Relaxed structures: Ca2Au2Al

Films of Ca2Au2Al with (100) faces were cut to different thicknesses. Each has the bulk's composition, and bare surfaces. Indices refer to the conventional cell of the ordered crystal (C2/c). The in-plane lattice was held at the bulk's, and all atoms relaxed.

Ca2Au2Al (C2/c), relaxed in PBEsol:
{"group": "C2/c", "cell": {"a": 10.218, "b": 5.798, "c": 7.891, "beta": 103.05}, "sites": [["Al", "4e", 0, 0.369, 0.75], ["Au", "8f", 0.1291, 0.3631, 0.5016], ["Ca", "8f", 0.1512, 0.132, 0.1511]]}

The (100) surface of Ca2Au2Al (C2/c), 4.9 Å film, relaxed in r2SCAN:
10
Lattice="5.8481 0 0 0 7.9029 0 0 0 15.9848" pbc="T T F"
Ca 2.048 2.026 6.477
Ca 3.8 5.978 6.477
Au 4.838 3.135 6.806
Au 1.01 7.086 6.806
Al 5.154 0.847 7.992
Al 0.694 4.798 7.992
Au 1.01 2.511 9.179
Au 4.838 6.462 9.179
Ca 3.8 3.619 9.508
Ca 2.048 7.571 9.508

The (100) surface of Ca2Au2Al (C2/c), 4.9 Å film, relaxed in PBEsol:
10
Lattice="5.7982 0 0 0 7.8896 0 0 0 15.9848" pbc="T T F"
Ca 2.041 2.015 6.506
Ca 3.758 5.96 6.506
Au 4.812 3.144 6.814
Au 0.986 7.089 6.814
Al 5.066 0.846 7.992
Al 0.732 4.79 7.992
Au 0.986 2.492 9.17
Au 4.812 6.437 9.17
Ca 3.758 3.621 9.479
Ca 2.041 7.566 9.479

The (100) surface of Ca2Au2Al (C2/c), 9.8 Å film, relaxed in r2SCAN:
20
Lattice="5.8481 0 0 0 7.9029 0 0 0 20.9046" pbc="T T F"
Ca 2.011 2.025 6.383
Ca 3.837 5.976 6.383
Au 4.861 3.103 6.78
Au 0.987 7.054 6.78
Al 5.145 0.802 7.92
Al 0.703 4.753 7.92
Au 0.819 2.508 9.242
Au 5.029 6.459 9.242
Ca 3.656 3.676 9.441
Ca 2.192 7.628 9.441
Ca 5.116 0.84 11.464
Ca 0.732 4.792 11.464
Au 2.105 2.009 11.662
Au 3.743 5.96 11.662
Al 3.627 3.715 12.984
Al 2.221 7.666 12.984
Au 3.911 1.414 14.125
Au 1.937 5.365 14.125
Ca 0.913 2.492 14.521
Ca 4.935 6.443 14.521

The (100) surface of Ca2Au2Al (C2/c), 9.8 Å film, relaxed in PBEsol:
20
Lattice="5.7982 0 0 0 7.8896 0 0 0 20.9046" pbc="T T F"
Ca 2.001 2.017 6.437
Ca 3.798 5.962 6.437
Au 4.83 3.111 6.813
Au 0.968 7.056 6.813
Al 5.074 0.806 7.94
Al 0.724 4.751 7.94
Au 0.809 2.499 9.256
Au 4.99 6.443 9.256
Ca 3.63 3.669 9.454
Ca 2.168 7.613 9.454
Ca 5.067 0.841 11.45
Ca 0.731 4.785 11.45
Au 2.091 2.011 11.649
Au 3.708 5.955 11.649
Al 3.623 3.703 12.964
Al 2.175 7.648 12.964
Au 3.867 1.398 14.092
Au 1.931 5.343 14.092
Ca 0.899 2.492 14.468
Ca 4.9 6.437 14.468

The (100) surface of Ca2Au2Al (C2/c), 14.8 Å film, relaxed in r2SCAN:
30
Lattice="5.8481 0 0 0 7.9029 0 0 0 25.8243" pbc="T T F"
Ca 2.006 2.021 6.375
Ca 3.842 5.972 6.375
Au 4.86 3.1 6.746
Au 0.988 7.051 6.746
Al 5.137 0.81 7.9
Al 0.711 4.762 7.9
Au 0.843 2.521 9.221
Au 5.005 6.472 9.221
Ca 3.674 3.669 9.409
Ca 2.174 7.62 9.409
Ca 5.096 0.837 11.395
Ca 0.752 4.789 11.395
Au 2.134 1.962 11.649
Au 3.715 5.913 11.649
Al 3.687 3.67 12.912
Al 2.161 7.621 12.912
Au 3.715 1.426 14.175
Au 2.134 5.378 14.175
Ca 0.752 2.551 14.429
Ca 5.096 6.502 14.429
Ca 3.674 3.671 16.415
Ca 2.174 7.622 16.415
Au 5.005 0.867 16.603
Au 0.843 4.819 16.603
Al 0.711 2.578 17.924
Al 5.137 6.529 17.924
Au 0.988 0.288 19.078
Au 4.86 4.24 19.078
Ca 3.842 1.367 19.449
Ca 2.006 5.318 19.449

The (100) surface of Ca2Au2Al (C2/c), 14.8 Å film, relaxed in PBEsol:
30
Lattice="5.7982 0 0 0 7.8896 0 0 0 25.8243" pbc="T T F"
Ca 1.997 2.009 6.459
Ca 3.802 5.954 6.459
Au 4.836 3.101 6.813
Au 0.963 7.045 6.813
Al 5.071 0.807 7.952
Al 0.728 4.752 7.952
Au 0.836 2.503 9.272
Au 4.962 6.448 9.272
Ca 3.649 3.657 9.453
Ca 2.15 7.602 9.453
Ca 5.051 0.836 11.414
Ca 0.747 4.781 11.414
Au 2.13 1.97 11.666
Au 3.668 5.914 11.666
Al 3.692 3.664 12.912
Al 2.107 7.608 12.912
Au 3.668 1.413 14.158
Au 2.13 5.358 14.158
Ca 0.747 2.547 14.41
Ca 5.051 6.491 14.41
Ca 3.649 3.67 16.372
Ca 2.15 7.615 16.372
Au 4.962 0.879 16.553
Au 0.836 4.824 16.553
Al 0.728 2.575 17.873
Al 5.071 6.52 17.873
Au 0.963 0.282 19.011
Au 4.836 4.227 19.011
Ca 3.802 1.373 19.365
Ca 1.997 5.318 19.365

The (100) surface of Ca2Au2Al (C2/c), 19.7 Å film, relaxed in r2SCAN:
40
Lattice="5.8481 0 0 0 7.9029 0 0 0 30.7441" pbc="T T F"
Ca 2.005 2.057 6.283
Ca 3.843 6.009 6.283
Au 4.853 3.138 6.657
Au 0.995 7.09 6.657
Al 5.136 0.844 7.811
Al 0.712 4.796 7.811
Au 0.83 2.549 9.13
Au 5.018 6.501 9.13
Ca 3.671 3.7 9.327
Ca 2.177 7.652 9.327
Ca 5.089 0.858 11.326
Ca 0.759 4.809 11.326
Au 2.118 1.99 11.563
Au 3.73 5.941 11.563
Al 3.667 3.691 12.864
Al 2.181 7.643 12.864
Au 3.735 1.439 14.141
Au 2.114 5.39 14.141
Ca 0.762 2.557 14.378
Ca 5.086 6.508 14.378
Ca 3.687 3.654 16.366
Ca 2.162 7.606 16.366
Au 5.038 0.82 16.603
Au 0.811 4.772 16.603
Al 0.743 2.519 17.88
Al 5.105 6.471 17.88
Au 0.806 0.269 19.181
Au 5.042 4.221 19.181
Ca 3.683 1.402 19.418
Ca 2.165 5.353 19.418
Ca 0.747 2.51 21.417
Ca 5.101 6.462 21.417
Au 3.754 3.662 21.614
Au 2.094 7.613 21.614
Al 3.636 1.415 22.933
Al 2.212 5.367 22.933
Au 1.929 3.072 24.087
Au 3.919 7.024 24.087
Ca 0.919 0.202 24.461
Ca 4.929 4.153 24.461

The (100) surface of Ca2Au2Al (C2/c), 19.7 Å film, relaxed in PBEsol:
40
Lattice="5.7982 0 0 0 7.8896 0 0 0 30.7441" pbc="T T F"
Ca 1.995 2.038 6.417
Ca 3.804 5.983 6.417
Au 4.828 3.131 6.771
Au 0.97 7.076 6.771
Al 5.069 0.834 7.912
Al 0.729 4.779 7.912
Au 0.827 2.527 9.227
Au 4.971 6.471 9.227
Ca 3.646 3.682 9.416
Ca 2.152 7.627 9.416
Ca 5.046 0.85 11.385
Ca 0.752 4.795 11.385
Au 2.117 1.986 11.629
Au 3.681 5.931 11.629
Al 3.67 3.677 12.902
Al 2.128 7.622 12.902
Au 3.693 1.419 14.166
Au 2.105 5.364 14.166
Ca 0.758 2.548 14.391
Ca 5.04 6.493 14.391
Ca 3.657 3.653 16.353
Ca 2.141 7.597 16.353
Au 5.004 0.836 16.578
Au 0.794 4.781 16.578
Al 0.771 2.523 17.842
Al 5.027 6.468 17.842
Au 0.782 0.269 19.115
Au 5.016 4.214 19.115
Ca 3.651 1.405 19.359
Ca 2.147 5.35 19.359
Ca 0.747 2.519 21.328
Ca 5.052 6.463 21.328
Au 3.727 3.674 21.517
Au 2.072 7.619 21.517
Al 3.628 1.421 22.832
Al 2.17 5.366 22.832
Au 1.929 3.069 23.974
Au 3.869 7.014 23.974
Ca 0.904 0.217 24.327
Ca 4.894 4.162 24.327
